Relaxed structures: P4/nmm SrHCl(001) on I4/mmm La2O2Te(101)

7 cells of SrHCl(001) on 4 of La2O2Te(101), with [120] along [13-1]; the film is strained by +0.9% and −4.4% in the plane and +2.2% along its normal. The learned potential PET-MAD placed the film on the substrate, for up to three pairs of terminations. DFT then relaxed up to 6 Å on each side of the interface, with the rest of the substrate held and the rest of the film rigid, and the same atoms of each slab alone.

The interface (42 Cl, 42 H, 40 La, 40 O, 42 Sr and 20 Te atoms), relaxed in r2SCAN+rVV10:
226
Lattice="-6.1695 6.8511 0 -10.2825 -6.8511 0 0 0 53.76" pbc="T T F"
La -10.283 -6.447 6.774
La -12.339 0.404 6.774
La -8.226 0.404 6.774
La -4.113 0.404 6.774
O -8.226 -5.447 6.911
O -10.283 1.404 6.911
O -6.17 1.404 6.911
O -2.057 1.404 6.911
Te -14.395 -2.043 7.834
Te -10.282 -2.043 7.834
Te -6.169 -2.043 7.834
Te -8.225 4.809 7.834
O -10.282 -5.718 8.874
O -12.339 1.133 8.874
O -8.226 1.133 8.874
O -4.113 1.133 8.874
La -12.339 -4.548 9.126
La -8.226 -4.548 9.126
La -10.282 2.303 9.126
La -6.169 2.303 9.126
La -12.339 -0.612 10.509
La -8.226 -0.612 10.509
La -4.113 -0.612 10.509
La -6.17 6.239 10.509
O -14.396 0.578 10.81
O -10.283 0.578 10.81
O -6.17 0.578 10.81
O -2.057 0.578 10.81
Te -10.282 -3.147 11.783
Te -6.169 -3.147 11.783
Te -8.226 3.704 11.783
Te -4.113 3.704 11.783
O -12.339 -0.03 12.764
O -8.226 -0.03 12.764
O -4.113 -0.03 12.764
O -6.169 6.821 12.764
La -14.396 1.11 13.122
La -10.282 1.11 13.122
La -6.169 1.11 13.122
La -2.057 1.11 13.122
La -12.339 -1.788 14.366
La -8.226 -1.788 14.366
La -4.113 -1.788 14.366
La -6.169 5.063 14.366
O -14.396 -0.648 14.725
O -10.282 -0.648 14.725
O -6.169 -0.648 14.725
O -2.057 -0.648 14.725
Te -10.282 -4.382 15.706
Te -12.339 2.469 15.706
Te -8.226 2.469 15.706
Te -4.113 2.469 15.706
O -12.339 -1.265 16.687
O -8.226 -1.265 16.687
O -4.113 -1.265 16.687
O -6.169 5.586 16.687
La -14.396 -0.125 17.046
La -10.282 -0.125 17.046
La -6.169 -0.125 17.046
La -2.057 -0.125 17.046
La -12.339 -3.023 18.29
La -8.226 -3.023 18.29
La -10.282 3.829 18.29
La -6.169 3.829 18.29
O -14.396 -1.882 18.648
O -10.282 -1.882 18.648
O -6.169 -1.882 18.648
O -8.226 4.969 18.648
Te -10.282 -5.617 19.629
Te -12.339 1.235 19.629
Te -8.226 1.235 19.629
Te -4.113 1.235 19.629
O -12.346 -2.504 20.623
O -8.234 -2.5 20.616
O -4.112 -2.492 20.614
O -6.17 4.355 20.62
La -14.396 -1.313 20.925
La -10.288 -1.315 20.929
La -6.176 -1.317 20.918
La -2.057 -1.315 20.917
La -8.239 -4.218 22.329
La -10.284 2.614 22.314
La -6.173 2.629 22.336
La -12.35 -4.204 22.352
O -6.169 -3.074 22.537
O -8.222 3.777 22.536
O -10.301 -3.051 22.581
O -4.127 3.795 22.571
Te -8.247 0.103 23.548
Te -10.314 -6.706 23.628
Te -12.371 0.12 23.555
Te -4.137 0.131 23.63
O -8.224 -3.299 24.543
O -12.348 -3.271 24.606
La -6.171 -2.297 24.639
O -10.279 3.519 24.555
O -6.18 3.549 24.619
La -8.242 4.57 24.642
La -10.286 -2.291 24.697
La -4.13 4.575 24.686
Cl -11.007 -0.181 27.532
Cl -9.901 -3.871 27.556
Cl -6.071 -2.945 27.65
Cl -14.855 -1.093 27.584
Cl -7.229 0.882 27.607
Cl -3.441 1.97 27.585
Cl -8.425 4.842 27.676
Sr -0.932 0.493 28.6
Sr -13.554 1.401 28.585
Sr -9.732 2.331 28.615
Sr -12.374 -2.521 28.745
Sr -4.748 -0.478 28.694
Sr -5.915 3.323 28.672
Sr -8.56 -1.502 28.77
H -9.292 -5.917 30.039
H -11.652 1.882 30.048
H -11.775 -4.472 30.109
H -7.964 -3.509 30.089
H -4.154 -2.511 30.072
H -6.634 -1.025 30.146
H -12.979 -0.524 30.081
H -2.814 -0.03 30.089
H -9.168 0.447 30.12
H -5.331 1.421 30.13
H -7.845 2.867 30.092
H -4.024 3.86 30.137
H -6.507 5.346 30.059
H -10.472 -2.016 30.164
Sr -9.873 -3.981 31.538
Sr -6.051 -3 31.515
Sr -14.893 -1.026 31.511
Sr -11.073 -0.047 31.54
Sr -7.245 0.933 31.543
Sr -3.417 1.903 31.541
Sr -8.415 4.841 31.495
Cl -12.383 -2.501 32.588
Cl -8.564 -1.522 32.588
Cl -4.744 -0.543 32.588
Cl -0.925 0.435 32.588
Cl -13.558 1.414 32.588
Cl -9.739 2.393 32.588
Cl -5.919 3.372 32.588
Cl -9.885 -3.969 34.669
Cl -6.066 -2.99 34.669
Cl -14.88 -1.033 34.669
Cl -11.06 -0.054 34.669
Cl -7.241 0.925 34.669
Cl -3.422 1.904 34.669
Cl -8.416 4.84 34.669
Sr -12.384 -2.501 35.738
Sr -8.564 -1.522 35.738
Sr -4.745 -0.543 35.738
Sr -0.926 0.436 35.738
Sr -13.559 1.414 35.738
Sr -9.739 2.393 35.738
Sr -5.92 3.372 35.738
H -9.299 -5.926 37.182
H -11.796 -4.458 37.17
H -7.976 -3.48 37.17
H -4.157 -2.501 37.17
H -10.474 -2.011 37.182
H -6.655 -1.033 37.182
H -12.971 -0.543 37.17
H -2.836 -0.054 37.182
H -9.152 0.435 37.17
H -5.332 1.414 37.17
H -11.649 1.903 37.182
H -7.83 2.882 37.182
H -4.011 3.861 37.182
H -6.507 5.329 37.17
Sr -9.886 -3.968 38.613
Sr -6.067 -2.99 38.613
Sr -14.881 -1.032 38.613
Sr -11.062 -0.053 38.613
Sr -7.242 0.925 38.613
Sr -3.423 1.904 38.613
Sr -8.417 4.84 38.613
Cl -12.383 -2.501 39.682
Cl -8.564 -1.522 39.682
Cl -4.744 -0.543 39.682
Cl -0.925 0.435 39.682
Cl -13.558 1.414 39.682
Cl -9.739 2.393 39.682
Cl -5.919 3.372 39.682
Cl -9.885 -3.969 41.762
Cl -6.066 -2.99 41.762
Cl -14.88 -1.033 41.762
Cl -11.06 -0.054 41.762
Cl -7.241 0.925 41.762
Cl -3.422 1.904 41.762
Cl -8.416 4.84 41.762
Sr -12.39 -2.497 42.848
Sr -8.571 -1.518 42.848
Sr -4.752 -0.54 42.848
Sr -0.932 0.439 42.848
Sr -13.565 1.418 42.848
Sr -9.746 2.396 42.848
Sr -5.927 3.375 42.848
H -9.299 -5.924 44.282
H -11.8 -4.457 44.272
H -7.981 -3.479 44.272
H -4.162 -2.5 44.272
H -10.475 -2.009 44.282
H -6.655 -1.03 44.282
H -12.976 -0.542 44.272
H -2.836 -0.051 44.282
H -9.156 0.436 44.272
H -5.337 1.415 44.272
H -11.65 1.906 44.282
H -7.83 2.885 44.282
H -4.011 3.864 44.282
H -6.512 5.33 44.272
Sr -9.884 -3.966 45.704
Sr -6.065 -2.987 45.704
Sr -14.879 -1.029 45.704
Sr -11.059 -0.051 45.704
Sr -7.24 0.928 45.704
Sr -3.421 1.907 45.704
Sr -8.415 4.843 45.704
Cl -12.381 -2.497 46.861
Cl -8.562 -1.518 46.861
Cl -4.743 -0.539 46.861
Cl -0.924 0.439 46.861
Cl -13.556 1.418 46.861
Cl -9.737 2.397 46.861
Cl -5.918 3.376 46.861

The strained slab of P4/nmm SrHCl(001) alone (42 Cl, 42 H and 42 Sr atoms), relaxed in r2SCAN+rVV10:
126
Lattice="-6.1695 6.8511 0 -10.2825 -6.8511 0 0 0 33.6" pbc="T T F"
Cl -9.916 -3.974 7.114
Cl -6.096 -2.996 7.115
Cl -14.909 -1.038 7.115
Cl -11.09 -0.059 7.115
Cl -7.272 0.92 7.115
Cl -3.453 1.899 7.115
Cl -8.446 4.835 7.115
Sr -12.412 -2.506 8.271
Sr -8.595 -1.526 8.271
Sr -4.776 -0.548 8.272
Sr -0.956 0.431 8.27
Sr -13.588 1.41 8.271
Sr -9.768 2.389 8.269
Sr -5.948 3.366 8.271
H -9.33 -5.934 9.705
H -11.827 -4.467 9.694
H -8.007 -3.488 9.694
H -4.188 -2.509 9.693
H -10.506 -2.019 9.705
H -6.687 -1.04 9.705
H -13.002 -0.552 9.695
H -2.867 -0.061 9.704
H -9.183 0.427 9.694
H -5.363 1.405 9.694
H -11.681 1.897 9.706
H -7.862 2.875 9.705
H -4.043 3.853 9.705
H -6.538 5.321 9.694
Sr -9.916 -3.976 11.129
Sr -6.098 -2.998 11.128
Sr -14.911 -1.04 11.127
Sr -11.092 -0.061 11.129
Sr -7.273 0.918 11.129
Sr -3.453 1.896 11.13
Sr -8.447 4.832 11.126
Cl -12.414 -2.51 12.213
Cl -8.595 -1.532 12.213
Cl -4.776 -0.553 12.213
Cl -0.956 0.426 12.213
Cl -13.589 1.405 12.213
Cl -9.77 2.383 12.213
Cl -5.951 3.362 12.213
Cl -9.916 -3.978 14.293
Cl -6.097 -3 14.293
Cl -14.911 -1.042 14.293
Cl -11.092 -0.063 14.293
Cl -7.272 0.915 14.293
Cl -3.453 1.894 14.293
Cl -8.447 4.83 14.293
Sr -12.415 -2.51 15.362
Sr -8.596 -1.531 15.362
Sr -4.776 -0.552 15.362
Sr -0.957 0.426 15.362
Sr -13.59 1.405 15.362
Sr -9.771 2.384 15.362
Sr -5.952 3.362 15.362
H -9.33 -5.936 16.807
H -11.827 -4.468 16.795
H -8.008 -3.489 16.795
H -4.188 -2.51 16.795
H -10.505 -2.021 16.807
H -6.686 -1.042 16.807
H -13.002 -0.553 16.795
H -2.867 -0.063 16.807
H -9.183 0.426 16.795
H -5.363 1.404 16.795
H -11.681 1.894 16.807
H -7.861 2.873 16.807
H -4.042 3.852 16.807
H -6.539 5.319 16.795
Sr -9.918 -3.978 18.238
Sr -6.098 -2.999 18.238
Sr -14.912 -1.042 18.238
Sr -11.093 -0.063 18.238
Sr -7.274 0.916 18.238
Sr -3.454 1.895 18.238
Sr -8.449 4.831 18.238
Cl -12.414 -2.51 19.306
Cl -8.595 -1.532 19.306
Cl -4.776 -0.553 19.306
Cl -0.956 0.426 19.306
Cl -13.589 1.405 19.306
Cl -9.77 2.383 19.306
Cl -5.951 3.362 19.306
Cl -9.916 -3.978 21.387
Cl -6.097 -3 21.387
Cl -14.911 -1.042 21.387
Cl -11.092 -0.063 21.387
Cl -7.272 0.915 21.387
Cl -3.453 1.894 21.387
Cl -8.447 4.83 21.387
Sr -12.421 -2.507 22.472
Sr -8.602 -1.528 22.472
Sr -4.783 -0.549 22.472
Sr -0.964 0.429 22.472
Sr -13.596 1.408 22.472
Sr -9.777 2.387 22.472
Sr -5.958 3.366 22.472
H -9.331 -5.933 23.906
H -11.832 -4.467 23.896
H -8.012 -3.488 23.896
H -4.193 -2.509 23.896
H -10.506 -2.018 23.906
H -6.686 -1.039 23.906
H -13.007 -0.552 23.896
H -2.867 -0.061 23.906
H -9.188 0.427 23.896
H -5.368 1.406 23.896
H -11.681 1.897 23.906
H -7.862 2.876 23.906
H -4.042 3.854 23.906
H -6.544 5.321 23.896
Sr -9.915 -3.975 25.328
Sr -6.096 -2.996 25.328
Sr -14.91 -1.039 25.328
Sr -11.091 -0.06 25.328
Sr -7.271 0.919 25.328
Sr -3.452 1.897 25.328
Sr -8.447 4.833 25.328
Cl -12.412 -2.506 26.486
Cl -8.593 -1.527 26.486
Cl -4.774 -0.549 26.486
Cl -0.955 0.43 26.486
Cl -13.588 1.409 26.486
Cl -9.768 2.388 26.486
Cl -5.949 3.366 26.486
